Relaxed structures from a DFT study of InMe3 adsorbed on amorphous Al2O3 with 7.2 OH per nm²

They can include metastable forms and reference structures, such as a clean host or a free molecule. Learned potentials proposed many of the starting structures, and made any amorphous part.

A slab (Al36C3H23InO61), relaxed in r2SCAN+rVV10 with the first 52 atoms held:
124
Lattice="10.3634 0 0 -0.0736 10.699 0 0 0 33" pbc="T T F"
H 0.559 4.656 5
H 9.607 0.713 5.199
H 5.632 10.403 5.731
O 0.467 5.129 5.829
O 9.748 10.666 5.761
H 9.216 6.821 6.071
O 5.081 10.394 6.52
H 5.85 3.325 6.611
H 1.074 0.032 6.696
O 8.667 6.339 6.703
O 9.895 2.857 6.856
O 7.309 9.059 6.923
O 7.394 1.112 7.008
O 5.21 2.731 7.013
O 2.407 3.369 7.13
Al 9.449 4.684 7.081
Al 1.776 5.05 7.104
O 2.843 6.349 7.106
Al 8.641 10.293 7.097
O 1.708 0.529 7.281
Al 1.059 2.227 7.485
Al 5.694 1.061 7.626
O 7.882 4.029 7.639
O 9.609 8.793 7.656
Al 5.698 9.097 7.78
Al 8.473 2.212 7.85
Al 8.071 7.673 7.858
O 3.776 9.044 8.201
Al 3.864 3.176 8.336
O 0.419 4.942 8.326
O 9.387 0.712 8.424
Al 3.141 7.388 8.432
O 4.031 1.361 8.509
O 6.329 7.542 8.528
Al 2.936 10.63 8.5
O 5.972 10.427 8.972
Al 6.879 4.149 9.114
O 0.801 2.328 9.245
O 5.134 4.168 9.174
Al 10.305 8.272 9.16
O 1.593 7.613 9.329
O 9.011 7.104 9.36
O 7.605 2.534 9.503
O 2.728 4.054 9.619
Al 0.226 0.58 9.739
O 4.096 6.629 9.674
Al 0.954 4.024 9.782
O 1.936 10.629 9.955
O 7.274 5.504 10.122
Al 5.875 6.843 10.183
O 9.971 9.604 10.252
Al 4.009 4.947 10.604
Al 5.893 10.137 10.648
Al 8.897 5.926 10.71
O 10.048 4.529 10.943
Al 8.028 1.838 11.1
Al 1.994 7.274 11.072
O 9.734 1.314 11.194
O 6.364 8.455 11.189
O 4.386 10.556 11.507
O 6.866 0.604 11.583
O 2.465 5.643 11.56
O 5.23 5.968 11.615
O 0.288 7.435 11.661
Al 2.554 10.389 11.679
O 4.529 3.581 11.794
Al 10.102 9.13 11.903
O 2.765 8.525 12.052
O 2.292 1.453 12.307
O 7.72 3.116 12.298
O 8.629 5.938 12.497
O 0.906 10.232 12.507
Al 0.388 1.218 12.685
Al 3.528 2.546 12.781
Al 6.047 3.351 12.829
Al 9.553 4.367 12.842
Al 7.061 8.446 12.867
O 8.807 8.64 12.955
Al 5.353 0.22 13.054
Al 2.216 5.398 13.286
Al 5.146 6.123 13.319
O 0.104 2.88 13.357
Al 9.908 7.003 13.414
O 5.073 1.908 13.507
O 0.516 5.47 13.56
H 1.598 3.342 13.776
O 2.549 3.699 13.773
O 6.447 7.155 13.85
O 6.613 9.953 13.765
O 9.451 0.755 13.911
O 3.483 6.526 13.87
Al 2.849 8.318 13.917
O 3.876 9.992 13.913
O 5.983 4.691 13.96
O 0.998 8.007 14.133
O 8.615 4.174 14.606
Al 8.058 10.554 14.626
Al 9.189 2.417 14.658
Al 7.452 5.673 14.681
O 8.92 6.824 14.939
H 3.898 10.023 14.886
H 0.88 8.19 15.075
O 7.649 1.518 15.256
H 8.684 7.672 15.375
O 3.012 8.569 15.682
H 7.027 1.802 15.928
O 8.427 9.387 15.856
H 0.713 2.597 16.114
O 10.124 2.509 16.188
H 0.895 5.795 16.243
H 3.152 7.814 16.252
H 6.189 6.83 16.369
C 6.745 5.901 16.565
H 8.943 9.661 16.616
In 9.087 4.407 16.939
H 6.015 5.162 16.896
C 0.39 5.723 17.207
H 7.346 6.174 17.443
H 6.734 3.104 17.489
H 0.047 6.715 17.5
C 7.674 3.198 18.034
H 1.076 5.34 17.962
H 8.106 2.213 18.213
H 7.439 3.664 18.991

A slab (Al36C3H23InO61), relaxed in r2SCAN+rVV10 with the first 52 atoms held:
124
Lattice="10.3634 0 0 -0.0736 10.699 0 0 0 33" pbc="T T F"
H 0.559 4.656 5
H 9.607 0.713 5.199
H 5.632 10.403 5.731
O 0.467 5.129 5.829
O 9.748 10.666 5.761
H 9.216 6.821 6.071
O 5.081 10.394 6.52
H 5.85 3.325 6.611
H 1.074 0.032 6.696
O 8.667 6.339 6.703
O 9.895 2.857 6.856
O 7.309 9.059 6.923
O 7.394 1.112 7.008
O 5.21 2.731 7.013
O 2.407 3.369 7.13
Al 9.449 4.684 7.081
Al 1.776 5.05 7.104
O 2.843 6.349 7.106
Al 8.641 10.293 7.097
O 1.708 0.529 7.281
Al 1.059 2.227 7.485
Al 5.694 1.061 7.626
O 7.882 4.029 7.639
O 9.609 8.793 7.656
Al 5.698 9.097 7.78
Al 8.473 2.212 7.85
Al 8.071 7.673 7.858
O 3.776 9.044 8.201
Al 3.864 3.176 8.336
O 0.419 4.942 8.326
O 9.387 0.712 8.424
Al 3.141 7.388 8.432
O 4.031 1.361 8.509
O 6.329 7.542 8.528
Al 2.936 10.63 8.5
O 5.972 10.427 8.972
Al 6.879 4.149 9.114
O 0.801 2.328 9.245
O 5.134 4.168 9.174
Al 10.305 8.272 9.16
O 1.593 7.613 9.329
O 9.011 7.104 9.36
O 7.605 2.534 9.503
O 2.728 4.054 9.619
Al 0.226 0.58 9.739
O 4.096 6.629 9.674
Al 0.954 4.024 9.782
O 1.936 10.629 9.955
O 7.274 5.504 10.122
Al 5.875 6.843 10.183
O 9.971 9.604 10.252
Al 4.009 4.947 10.604
Al 5.886 10.118 10.637
Al 8.894 5.931 10.704
O 10.066 4.554 10.958
Al 8.008 1.815 11.089
Al 1.99 7.279 11.078
O 9.727 1.308 11.214
O 6.367 8.448 11.189
O 4.387 10.55 11.477
O 6.881 0.55 11.577
O 2.471 5.651 11.562
O 5.235 5.97 11.617
O 0.28 7.433 11.673
Al 2.556 10.399 11.699
O 4.478 3.604 11.816
Al 10.102 9.138 11.901
O 2.752 8.526 12.062
O 7.609 3.112 12.184
O 2.291 1.454 12.3
O 8.622 5.932 12.512
O 0.893 10.238 12.527
Al 0.381 1.221 12.725
Al 3.502 2.548 12.818
Al 6.008 3.35 12.798
Al 9.694 4.355 12.83
Al 7.067 8.515 12.867
Al 5.35 0.236 13.025
O 8.817 8.622 12.953
Al 2.251 5.408 13.293
Al 5.135 6.154 13.32
O 0.183 2.882 13.371
O 5.071 1.915 13.488
Al 9.951 7.054 13.464
O 0.552 5.524 13.558
O 2.578 3.73 13.809
O 6.492 7.153 13.795
O 6.603 9.99 13.778
H 1.638 3.352 13.884
O 6.031 4.727 13.928
O 3.494 6.555 13.877
Al 2.856 8.356 13.94
O 3.822 10.04 13.851
O 9.457 0.817 14.005
Al 7.642 5.646 14.099
O 0.989 8.054 14.178
O 8.63 4.167 14.359
Al 9.201 2.51 14.734
Al 8.023 10.628 14.69
H 3.724 10.305 14.784
O 8.85 6.765 14.942
H 0.844 8.371 15.079
H 2.359 1.048 15.198
O 7.618 1.584 15.293
H 8.551 7.616 15.34
O 3.05 8.606 15.68
O 8.357 9.35 15.807
H 6.914 1.878 15.873
H 3.451 2.215 15.99
C 2.836 1.328 16.144
O 10.099 2.686 16.254
H 2.996 7.87 16.287
H 3.46 0.494 16.479
H 10.111 3.602 16.549
H 8.86 9.524 16.609
H 0.297 9.731 17.322
In 1.234 1.625 17.611
C 0.057 10.493 18.068
H 9.346 10.698 18.083
H 1.681 4.195 18.508
C 1.356 3.284 19.014
H 0.326 10.091 19.046
H 0.389 3.474 19.482
H 2.075 3.076 19.809

A slab (Al36C3H23InO61), relaxed in r2SCAN+rVV10 with the first 52 atoms held:
124
Lattice="10.3634 0 0 -0.0736 10.699 0 0 0 33" pbc="T T F"
H 0.559 4.656 5
H 9.607 0.713 5.199
H 5.632 10.403 5.731
O 0.467 5.129 5.829
O 9.748 10.666 5.761
H 9.216 6.821 6.071
O 5.081 10.394 6.52
H 5.85 3.325 6.611
H 1.074 0.032 6.696
O 8.667 6.339 6.703
O 9.895 2.857 6.856
O 7.309 9.059 6.923
O 7.394 1.112 7.008
O 5.21 2.731 7.013
O 2.407 3.369 7.13
Al 9.449 4.684 7.081
Al 1.776 5.05 7.104
O 2.843 6.349 7.106
Al 8.641 10.293 7.097
O 1.708 0.529 7.281
Al 1.059 2.227 7.485
Al 5.694 1.061 7.626
O 7.882 4.029 7.639
O 9.609 8.793 7.656
Al 5.698 9.097 7.78
Al 8.473 2.212 7.85
Al 8.071 7.673 7.858
O 3.776 9.044 8.201
Al 3.864 3.176 8.336
O 0.419 4.942 8.326
O 9.387 0.712 8.424
Al 3.141 7.388 8.432
O 4.031 1.361 8.509
O 6.329 7.542 8.528
Al 2.936 10.63 8.5
O 5.972 10.427 8.972
Al 6.879 4.149 9.114
O 0.801 2.328 9.245
O 5.134 4.168 9.174
Al 10.305 8.272 9.16
O 1.593 7.613 9.329
O 9.011 7.104 9.36
O 7.605 2.534 9.503
O 2.728 4.054 9.619
Al 0.226 0.58 9.739
O 4.096 6.629 9.674
Al 0.954 4.024 9.782
O 1.936 10.629 9.955
O 7.274 5.504 10.122
Al 5.875 6.843 10.183
O 9.971 9.604 10.252
Al 4.009 4.947 10.604
Al 5.885 10.121 10.639
Al 8.894 5.926 10.704
O 10.065 4.544 10.961
Al 8.01 1.811 11.087
Al 1.991 7.28 11.081
O 9.734 1.321 11.209
O 6.36 8.447 11.189
O 4.384 10.548 11.488
O 6.89 0.542 11.578
O 2.474 5.654 11.567
O 5.24 5.963 11.615
O 0.277 7.437 11.672
Al 2.547 10.399 11.7
O 4.489 3.592 11.795
Al 10.095 9.141 11.903
O 2.748 8.534 12.065
O 7.613 3.113 12.177
O 2.286 1.455 12.291
O 8.62 5.928 12.509
O 0.884 10.24 12.534
Al 0.371 1.223 12.726
Al 3.504 2.548 12.796
Al 6.011 3.351 12.782
Al 9.696 4.343 12.834
Al 7.062 8.509 12.864
Al 5.327 0.227 13.038
O 8.809 8.621 12.953
Al 2.253 5.415 13.306
Al 5.138 6.152 13.317
O 0.197 2.875 13.421
O 5.074 1.916 13.485
O 0.547 5.515 13.539
Al 9.951 7.047 13.455
O 2.589 3.731 13.782
O 6.496 7.147 13.796
O 6.58 9.977 13.786
O 9.396 0.826 13.947
H 1.647 3.353 13.864
O 6.03 4.72 13.923
O 3.504 6.564 13.862
Al 2.853 8.355 13.944
O 3.793 10.058 13.875
Al 7.644 5.638 14.096
O 0.99 8.037 14.176
O 8.623 4.155 14.351
Al 9.19 2.506 14.738
Al 7.997 10.638 14.673
H 3.682 10.322 14.807
O 8.855 6.757 14.937
H 0.887 8.249 15.113
H 2.27 1.22 15.229
O 7.598 1.581 15.323
H 8.557 7.6 15.341
H 6.792 1.906 15.725
O 3.045 8.565 15.687
H 3.825 1.882 15.782
O 8.378 9.393 15.82
C 2.861 1.488 16.113
H 1.169 5.414 16.077
H 2.976 7.79 16.247
O 10.055 2.517 16.285
H 2.94 5.287 16.266
H 8.906 9.589 16.594
H 3.016 0.578 16.695
C 1.976 5.108 16.75
H 9.516 2.306 17.051
In 1.72 2.989 17.24
H 1.919 5.721 17.651
H 0.616 1.417 19.231
C 1.016 2.434 19.228
H 0.238 3.116 19.578
H 1.83 2.465 19.955

A slab (Al36C3H23InO61), relaxed in r2SCAN+rVV10 with the first 52 atoms held:
124
Lattice="10.3634 0 0 -0.0736 10.699 0 0 0 33" pbc="T T F"
H 0.559 4.656 5
H 9.607 0.713 5.199
H 5.632 10.403 5.731
O 0.467 5.129 5.829
O 9.748 10.666 5.761
H 9.216 6.821 6.071
O 5.081 10.394 6.52
H 5.85 3.325 6.611
H 1.074 0.032 6.696
O 8.667 6.339 6.703
O 9.895 2.857 6.856
O 7.309 9.059 6.923
O 7.394 1.112 7.008
O 5.21 2.731 7.013
O 2.407 3.369 7.13
Al 9.449 4.684 7.081
Al 1.776 5.05 7.104
O 2.843 6.349 7.106
Al 8.641 10.293 7.097
O 1.708 0.529 7.281
Al 1.059 2.227 7.485
Al 5.694 1.061 7.626
O 7.882 4.029 7.639
O 9.609 8.793 7.656
Al 5.698 9.097 7.78
Al 8.473 2.212 7.85
Al 8.071 7.673 7.858
O 3.776 9.044 8.201
Al 3.864 3.176 8.336
O 0.419 4.942 8.326
O 9.387 0.712 8.424
Al 3.141 7.388 8.432
O 4.031 1.361 8.509
O 6.329 7.542 8.528
Al 2.936 10.63 8.5
O 5.972 10.427 8.972
Al 6.879 4.149 9.114
O 0.801 2.328 9.245
O 5.134 4.168 9.174
Al 10.305 8.272 9.16
O 1.593 7.613 9.329
O 9.011 7.104 9.36
O 7.605 2.534 9.503
O 2.728 4.054 9.619
Al 0.226 0.58 9.739
O 4.096 6.629 9.674
Al 0.954 4.024 9.782
O 1.936 10.629 9.955
O 7.274 5.504 10.122
Al 5.875 6.843 10.183
O 9.971 9.604 10.252
Al 4.009 4.947 10.604
Al 5.887 10.118 10.636
Al 8.893 5.931 10.704
O 10.066 4.555 10.959
Al 8.007 1.814 11.089
Al 1.99 7.279 11.078
O 9.726 1.308 11.213
O 6.368 8.448 11.188
O 4.387 10.55 11.475
O 6.882 0.548 11.578
O 2.469 5.651 11.562
O 5.236 5.969 11.617
O 0.28 7.436 11.675
Al 2.557 10.399 11.702
O 4.477 3.605 11.816
Al 10.101 9.14 11.902
O 2.753 8.525 12.063
O 7.604 3.111 12.184
O 2.287 1.457 12.294
O 8.623 5.936 12.511
O 0.892 10.24 12.529
Al 0.38 1.224 12.723
Al 3.499 2.549 12.815
Al 6.005 3.349 12.799
Al 9.696 4.358 12.83
Al 7.066 8.515 12.866
Al 5.345 0.236 13.025
O 8.816 8.627 12.956
Al 2.251 5.406 13.293
Al 5.134 6.154 13.32
O 0.182 2.884 13.371
O 5.066 1.915 13.489
Al 9.953 7.057 13.466
O 0.552 5.526 13.56
O 2.577 3.729 13.812
O 6.491 7.153 13.794
O 6.597 9.988 13.779
O 3.803 10.053 13.844
H 1.635 3.351 13.884
O 6.031 4.727 13.929
O 3.493 6.553 13.874
Al 2.857 8.356 13.94
O 9.451 0.82 14
Al 7.641 5.648 14.096
O 0.99 8.057 14.181
O 8.627 4.17 14.354
Al 9.195 2.512 14.73
Al 8.02 10.628 14.687
H 3.681 10.348 14.766
O 8.85 6.766 14.942
H 0.842 8.375 15.081
H 2.24 0.976 15.204
O 7.614 1.583 15.292
H 8.554 7.616 15.343
O 3.067 8.591 15.679
O 8.367 9.356 15.808
H 6.917 1.874 15.881
H 3.397 2.107 15.958
C 2.751 1.246 16.135
O 10.082 2.703 16.253
H 3.012 7.845 16.275
H 3.343 0.39 16.47
H 10.108 3.625 16.525
H 8.829 9.545 16.63
H 0.194 9.741 17.53
In 1.191 1.64 17.627
H 9.304 0.124 18.081
C -0.069 10.586 18.172
H 1.747 4.225 18.404
C 1.414 3.346 18.96
H 0.106 10.281 19.205
H 0.471 3.585 19.455
H 2.156 3.148 19.735

A slab (Al36C3H23InO61), relaxed in r2SCAN+rVV10 with the first 52 atoms held:
124
Lattice="10.3634 0 0 -0.0736 10.699 0 0 0 33" pbc="T T F"
H 0.559 4.656 5
H 9.607 0.713 5.199
H 5.632 10.403 5.731
O 0.467 5.129 5.829
O 9.748 10.666 5.761
H 9.216 6.821 6.071
O 5.081 10.394 6.52
H 5.85 3.325 6.611
H 1.074 0.032 6.696
O 8.667 6.339 6.703
O 9.895 2.857 6.856
O 7.309 9.059 6.923
O 7.394 1.112 7.008
O 5.21 2.731 7.013
O 2.407 3.369 7.13
Al 9.449 4.684 7.081
Al 1.776 5.05 7.104
O 2.843 6.349 7.106
Al 8.641 10.293 7.097
O 1.708 0.529 7.281
Al 1.059 2.227 7.485
Al 5.694 1.061 7.626
O 7.882 4.029 7.639
O 9.609 8.793 7.656
Al 5.698 9.097 7.78
Al 8.473 2.212 7.85
Al 8.071 7.673 7.858
O 3.776 9.044 8.201
Al 3.864 3.176 8.336
O 0.419 4.942 8.326
O 9.387 0.712 8.424
Al 3.141 7.388 8.432
O 4.031 1.361 8.509
O 6.329 7.542 8.528
Al 2.936 10.63 8.5
O 5.972 10.427 8.972
Al 6.879 4.149 9.114
O 0.801 2.328 9.245
O 5.134 4.168 9.174
Al 10.305 8.272 9.16
O 1.593 7.613 9.329
O 9.011 7.104 9.36
O 7.605 2.534 9.503
O 2.728 4.054 9.619
Al 0.226 0.58 9.739
O 4.096 6.629 9.674
Al 0.954 4.024 9.782
O 1.936 10.629 9.955
O 7.274 5.504 10.122
Al 5.875 6.843 10.183
O 9.971 9.604 10.252
Al 4.009 4.947 10.604
Al 5.893 10.127 10.644
Al 8.891 5.934 10.7
O 10.043 4.539 10.943
Al 8.029 1.812 11.08
Al 1.99 7.263 11.081
O 9.753 1.326 11.215
O 6.369 8.446 11.188
O 4.39 10.536 11.499
O 6.902 0.558 11.569
O 2.473 5.639 11.573
O 5.229 5.97 11.615
O 0.266 7.416 11.663
Al 2.554 10.398 11.702
O 4.516 3.557 11.757
Al 10.092 9.118 11.898
O 2.731 8.531 12.06
O 7.673 3.13 12.176
O 2.304 1.442 12.345
O 8.602 5.918 12.512
O 0.874 10.222 12.544
Al 0.383 1.193 12.728
Al 3.509 2.587 12.839
Al 6.031 3.325 12.755
Al 9.625 4.333 12.794
Al 7.057 8.492 12.868
O 8.808 8.614 12.954
Al 5.317 0.223 13.058
O 0.3 2.91 13.322
Al 2.26 5.375 13.318
Al 5.131 6.131 13.32
O 5.085 1.912 13.488
O 0.534 5.475 13.508
Al 9.957 7.018 13.454
H 1.166 3.241 13.694
O 6.485 7.138 13.811
O 6.591 9.972 13.773
O 9.362 0.935 13.93
O 2.736 3.786 13.874
O 6.06 4.705 13.869
O 3.498 6.571 13.87
Al 2.846 8.333 13.936
O 3.819 10.021 13.89
Al 7.634 5.626 14.111
O 0.99 8.006 14.174
O 8.642 4.125 14.358
Al 8.013 10.636 14.647
Al 9.077 2.493 14.908
O 8.859 6.734 14.936
H 3.747 10.18 14.85
H 0.906 8.187 15.121
O 7.522 1.535 15.338
H 8.581 7.578 15.349
H 2.392 1.172 15.383
O 2.994 8.583 15.691
O 8.456 9.404 15.78
H 6.903 1.727 16.044
H 0.625 5.082 16.05
H 3.945 1.07 16.258
C 2.948 1.52 16.258
O 10.033 2.406 16.319
In 3.091 3.692 16.262
H 3.21 7.851 16.267
H 5.879 3.994 16.37
H 5.125 5.598 16.397
H 8.983 9.644 16.544
H 0.114 3.173 16.679
C 1.464 5.083 16.748
C 5.038 4.57 16.76
H 1.86 6.101 16.782
H 2.408 1.155 17.132
H 1.079 4.867 17.749
H 5.115 4.601 17.851

A slab (Al36C3H23InO61), relaxed in r2SCAN+rVV10 with the first 52 atoms held:
124
Lattice="10.3634 0 0 -0.0736 10.699 0 0 0 33" pbc="T T F"
H 0.559 4.656 5
H 9.607 0.713 5.199
H 5.632 10.403 5.731
O 0.467 5.129 5.829
O 9.748 10.666 5.761
H 9.216 6.821 6.071
O 5.081 10.394 6.52
H 5.85 3.325 6.611
H 1.074 0.032 6.696
O 8.667 6.339 6.703
O 9.895 2.857 6.856
O 7.309 9.059 6.923
O 7.394 1.112 7.008
O 5.21 2.731 7.013
O 2.407 3.369 7.13
Al 9.449 4.684 7.081
Al 1.776 5.05 7.104
O 2.843 6.349 7.106
Al 8.641 10.293 7.097
O 1.708 0.529 7.281
Al 1.059 2.227 7.485
Al 5.694 1.061 7.626
O 7.882 4.029 7.639
O 9.609 8.793 7.656
Al 5.698 9.097 7.78
Al 8.473 2.212 7.85
Al 8.071 7.673 7.858
O 3.776 9.044 8.201
Al 3.864 3.176 8.336
O 0.419 4.942 8.326
O 9.387 0.712 8.424
Al 3.141 7.388 8.432
O 4.031 1.361 8.509
O 6.329 7.542 8.528
Al 2.936 10.63 8.5
O 5.972 10.427 8.972
Al 6.879 4.149 9.114
O 0.801 2.328 9.245
O 5.134 4.168 9.174
Al 10.305 8.272 9.16
O 1.593 7.613 9.329
O 9.011 7.104 9.36
O 7.605 2.534 9.503
O 2.728 4.054 9.619
Al 0.226 0.58 9.739
O 4.096 6.629 9.674
Al 0.954 4.024 9.782
O 1.936 10.629 9.955
O 7.274 5.504 10.122
Al 5.875 6.843 10.183
O 9.971 9.604 10.252
Al 4.009 4.947 10.604
Al 5.923 10.137 10.65
Al 8.894 5.939 10.7
O 10.019 4.519 10.932
Al 8.06 1.84 11.087
Al 1.986 7.256 11.074
O 9.764 1.319 11.213
O 6.393 8.446 11.189
O 4.408 10.533 11.496
O 6.903 0.614 11.566
O 2.451 5.633 11.561
O 5.228 5.966 11.614
O 4.551 3.536 11.743
O 0.268 7.427 11.656
Al 2.571 10.375 11.677
Al 10.097 9.114 11.905
O 2.755 8.518 12.038
O 2.311 1.423 12.321
O 7.782 3.127 12.302
O 8.611 5.979 12.479
O 0.906 10.204 12.514
Al 0.439 1.186 12.687
Al 3.507 2.587 12.815
Al 6.05 3.324 12.768
Al 9.467 4.372 12.799
Al 7.056 8.416 12.877
O 8.811 8.664 13.019
Al 5.327 0.209 13.057
O 0.174 2.902 13.336
Al 2.216 5.336 13.305
Al 5.137 6.101 13.321
Al 9.905 6.982 13.418
O 5.095 1.901 13.499
O 0.482 5.447 13.535
H 1.109 3.266 13.625
O 2.565 3.704 13.749
O 6.609 9.947 13.738
O 3.478 6.538 13.846
O 9.495 0.813 13.943
O 5.997 4.651 13.901
O 6.451 7.129 13.869
Al 2.84 8.295 13.899
O 3.857 9.992 13.889
O 0.976 7.995 14.131
O 8.657 4.179 14.585
Al 8.101 10.508 14.557
Al 9.138 2.422 14.743
Al 7.366 5.617 14.753
H 3.834 10.009 14.866
O 8.952 6.724 15.028
H 0.841 8.282 15.044
O 7.64 1.454 15.273
H 8.722 7.592 15.442
H 6.802 1.769 15.616
O 2.975 8.606 15.665
O 8.545 9.343 15.777
H 2.344 4.681 16.007
H 1.925 6.411 16.025
O 10.141 2.652 16.176
H 3.315 7.918 16.236
H 5.433 6.059 16.291
H 0.567 2.147 16.373
In 10.018 4.928 16.457
C 1.742 5.448 16.494
C 6.469 5.76 16.507
H 8.418 9.55 16.703
H 6.392 4.831 17.077
H 6.87 6.517 17.185
H 2.038 5.513 17.544
H 8.125 3.97 18.192
C 8.887 4.74 18.283
H 8.422 5.663 18.619
H 9.625 4.419 19.023

A slab (Al36C3H23InO61), relaxed in r2SCAN+rVV10 with the first 52 atoms held:
124
Lattice="10.3634 0 0 -0.0736 10.699 0 0 0 33" pbc="T T F"
H 0.559 4.656 5
H 9.607 0.713 5.199
H 5.632 10.403 5.731
O 0.467 5.129 5.829
O 9.748 10.666 5.761
H 9.216 6.821 6.071
O 5.081 10.394 6.52
H 5.85 3.325 6.611
H 1.074 0.032 6.696
O 8.667 6.339 6.703
O 9.895 2.857 6.856
O 7.309 9.059 6.923
O 7.394 1.112 7.008
O 5.21 2.731 7.013
O 2.407 3.369 7.13
Al 9.449 4.684 7.081
Al 1.776 5.05 7.104
O 2.843 6.349 7.106
Al 8.641 10.293 7.097
O 1.708 0.529 7.281
Al 1.059 2.227 7.485
Al 5.694 1.061 7.626
O 7.882 4.029 7.639
O 9.609 8.793 7.656
Al 5.698 9.097 7.78
Al 8.473 2.212 7.85
Al 8.071 7.673 7.858
O 3.776 9.044 8.201
Al 3.864 3.176 8.336
O 0.419 4.942 8.326
O 9.387 0.712 8.424
Al 3.141 7.388 8.432
O 4.031 1.361 8.509
O 6.329 7.542 8.528
Al 2.936 10.63 8.5
O 5.972 10.427 8.972
Al 6.879 4.149 9.114
O 0.801 2.328 9.245
O 5.134 4.168 9.174
Al 10.305 8.272 9.16
O 1.593 7.613 9.329
O 9.011 7.104 9.36
O 7.605 2.534 9.503
O 2.728 4.054 9.619
Al 0.226 0.58 9.739
O 4.096 6.629 9.674
Al 0.954 4.024 9.782
O 1.936 10.629 9.955
O 7.274 5.504 10.122
Al 5.875 6.843 10.183
O 9.971 9.604 10.252
Al 4.009 4.947 10.604
Al 5.889 10.118 10.641
Al 8.888 5.93 10.701
O 10.06 4.555 10.954
Al 8.012 1.817 11.089
Al 1.997 7.273 11.086
O 9.739 1.321 11.214
O 6.375 8.446 11.19
O 4.386 10.523 11.502
O 6.886 0.552 11.573
O 2.476 5.65 11.564
O 5.237 5.97 11.616
O 0.289 7.443 11.688
Al 2.547 10.402 11.694
O 4.512 3.573 11.769
Al 10.09 9.136 11.896
O 2.749 8.534 12.074
O 7.627 3.121 12.18
O 2.305 1.429 12.32
O 8.623 5.938 12.51
O 0.875 10.229 12.542
Al 0.386 1.209 12.722
Al 3.488 2.592 12.826
Al 6.011 3.331 12.784
Al 9.687 4.377 12.817
Al 7.066 8.506 12.872
Al 5.333 0.235 13.036
O 8.817 8.625 12.959
O 0.306 2.924 13.318
Al 2.273 5.347 13.306
Al 5.141 6.13 13.318
O 5.061 1.909 13.486
O 0.559 5.53 13.546
Al 9.978 7.062 13.474
H 1.239 3.247 13.658
O 2.631 3.738 13.802
O 6.491 7.144 13.802
O 6.59 9.985 13.775
O 9.394 0.928 13.949
O 6.056 4.713 13.917
O 3.503 6.554 13.862
Al 2.878 8.327 13.929
O 3.819 10.008 13.927
Al 7.652 5.64 14.095
O 1.025 8.067 14.228
O 8.66 4.151 14.34
Al 8.008 10.664 14.658
Al 9.125 2.519 14.881
O 8.861 6.765 14.94
H 3.86 10.26 14.866
H 0.84 8.356 15.132
O 7.558 1.578 15.328
H 8.557 7.615 15.333
O 3.2 8.363 15.728
O 8.399 9.405 15.778
H 4.278 1.326 16.012
H 6.852 1.753 15.956
H 3.322 7.485 16.096
H 0.712 10.395 16.078
O 10.123 2.506 16.272
H 5.46 0.022 16.365
H 9.072 9.607 16.439
H 0.158 3.314 16.593
C 4.602 0.586 16.747
C 0.886 10.083 17.112
H 0.43 9.105 17.303
In 3.026 9.83 17.467
H 4.937 1.128 17.636
H 0.488 0.129 17.752
H 4.752 8.167 18.804
C 3.747 8.52 19.041
H 3.093 7.654 19.167
H 3.795 9.04 19.999

The free adsorbate (C3H9In), relaxed in r2SCAN+rVV10:
13
C3H9In
In -0.003 -0.002 0.009
C -0.922 -0.564 1.891
H -1.478 -1.496 1.787
H -1.591 0.212 2.261
H -0.142 -0.728 2.638
C 0.938 -1.505 -1.24
H 0.853 -2.503 -0.813
H 1.996 -1.27 -1.372
H 0.48 -1.507 -2.231
C -0.019 2.067 -0.642
H -0.938 2.259 -1.2
H 0.002 2.749 0.209
H 0.824 2.287 -1.297
